Relaxed crystal structures

La2Pd4Zn3 (Cmce), relaxed in r2SCAN:
{"group": "Cmce", "cell": {"a": 5.629, "b": 15.951, "c": 7.577}, "sites": [["La", "8f", 0, 0.1145, 0.4242], ["Pd", "8e", 0.25, 0.4356, 0.25], ["Pd", "8f", 0, 0.177, 0.0199], ["Zn", "4a", 0, 0, 0], ["Zn", "8e", 0.25, 0.2719, 0.25]]}

Pd2Zn11 (I-43m), relaxed in r2SCAN:
{"group": "I-43m", "cell": {"a": 9.014}, "sites": [["Zn", "8c", 0.1094, 0.1094, 0.1094], ["Pd", "8c", 0.8264, 0.8264, 0.8264], ["Zn", "12e", 0.3566, 0, 0], ["Zn", "24g", 0.3125, 0.3125, 0.0377]]}

PdZn2 (Fddd), relaxed in r2SCAN:
{"group": "Fddd", "origin": 1, "cell": {"a": 7.909, "b": 4.754, "c": 8.926}, "sites": [["Pd", "8a", 0, 0, 0], ["Zn", "16e", 0.3321, 0, 0]]}

PdZn2 (P6222), relaxed in r2SCAN:
{"group": "P6_222", "cell": {"a": 4.65, "c": 6.743}, "sites": [["Pd", "3d", 0.5, 0, 0.5], ["Zn", "6j", 0.169, 0.338, 0.5]]}

Pd5Zn21 (Fmm2), relaxed in r2SCAN:
{"group": "Fmm2", "cell": {"a": 12.842, "b": 12.679, "c": 9.034}, "sites": [["Pd", "4a", 0, 0, 0.357], ["Pd", "8c", 0, 0.1707, 0.8206], ["Pd", "8d", 0.1805, 0, 0.1582], ["Zn", "4a", 0, 0, 0.6396], ["Zn", "8c", 0, 0.1031, 0.0999], ["Zn", "8d", 0.1146, 0, 0.8781], ["Zn", "16e", 0.1765, 0.1811, -0.0081], ["Zn", "8c", 0, 0.3127, 0.0323], ["Zn", "8d", 0.3143, 0, 0.953], ["Zn", "16e", 0.1292, 0.1693, 0.3052], ["Zn", "16e", 0.1775, 0.1443, 0.6829]]}

Pd3Zn10 (I-42m), relaxed in r2SCAN:
{"group": "I-42m", "cell": {"a": 8.98, "c": 9.172}, "sites": [["Pd", "4e", 0, 0, 0.3499], ["Pd", "8i", 0.1797, 0.1797, 0.8369], ["Zn", "8i", 0.1088, 0.1088, 0.1099], ["Zn", "8f", 0.3586, 0, 0], ["Zn", "8i", 0.3184, 0.3184, 0.0377], ["Zn", "16j", 0.307, 0.0325, 0.3118]]}

Pd3Zn23 (R3m), relaxed in r2SCAN:
{"group": "R3m", "cell": {"a": 12.8, "c": 7.775}, "sites": [["Pd", "9b", 0.8851, 0.1149, 0.1157], ["Zn", "3a", 0, 0, 0.224], ["Zn", "3a", 0, 0, 0.6459], ["Zn", "9b", 0.0728, 0.9272, 0.9296], ["Zn", "9b", 0.1174, 0.8826, 0.2466], ["Zn", "9b", 0.8814, 0.1186, 0.7651], ["Zn", "9b", 0.9042, 0.0958, 0.4449], ["Zn", "9b", 0.1154, 0.8846, 0.6094], ["Zn", "18c", 0.6762, 0.6985, 0.9708]]}

Pd3Zn23 (P-6), relaxed in r2SCAN:
{"group": "P-6", "cell": {"a": 9.821, "c": 4.348}, "sites": [["Pd", "3j", 0.0808, 0.3122, 0], ["Zn", "1a", 0, 0, 0], ["Zn", "3j", 0.1538, 0.6156, 0], ["Zn", "3j", 0.3032, 0.2261, 0], ["Zn", "3j", 0.5336, 0.1544, 0], ["Zn", "1d", "1/3", "2/3", 0.5], ["Zn", "3k", 0.4097, 0.9749, 0.5], ["Zn", "3k", 0.4878, 0.2859, 0.5], ["Zn", "3k", 0.642, 0.8993, 0.5], ["Zn", "3k", 0.8675, 0.8216, 0.5]]}

Pd3Zn23 (Pm), relaxed in r2SCAN:
{"group": "Pm", "cell": {"a": 9.894, "b": 4.278, "c": 9.917, "beta": 119.84}, "sites": [["Pd", "1a", 0.3077, 0, 0.2308], ["Pd", "1a", 0.7626, 0, 0.0747], ["Pd", "1b", 0.3336, 0.5, 0.6649], ["Zn", "1a", -0.0022, 0, 0.0033], ["Zn", "1a", 0.0724, 0, 0.2999], ["Zn", "1a", 0.1571, 0, 0.6165], ["Zn", "1a", 0.2288, 0, 0.9279], ["Zn", "1a", 0.384, 0, 0.5358], ["Zn", "1a", 0.462, 0, 0.8444], ["Zn", "1a", 0.5334, 0, 0.1487], ["Zn", "1a", 0.6104, 0, 0.4593], ["Zn", "1a", 0.7003, 0, 0.775], ["Zn", "1a", 0.8472, 0, 0.3792], ["Zn", "1a", 0.9247, 0, 0.6874], ["Zn", "1b", 0.4049, 0.5, 0.9674], ["Zn", "1b", 0.4846, 0.5, 0.2808], ["Zn", "1b", 0.5661, 0.5, 0.5959], ["Zn", "1b", 0.6381, 0.5, 0.8939], ["Zn", "1b", 0.7134, 0.5, 0.2025], ["Zn", "1b", 0.7933, 0.5, 0.5077], ["Zn", "1b", 0.8768, 0.5, 0.8188], ["Zn", "1b", 0.9402, 0.5, 0.1251], ["Zn", "1b", 0.0319, 0.5, 0.4379], ["Zn", "1b", 0.1067, 0.5, 0.7443], ["Zn", "1b", 0.176, 0.5, 0.0541], ["Zn", "1b", 0.255, 0.5, 0.3593]]}
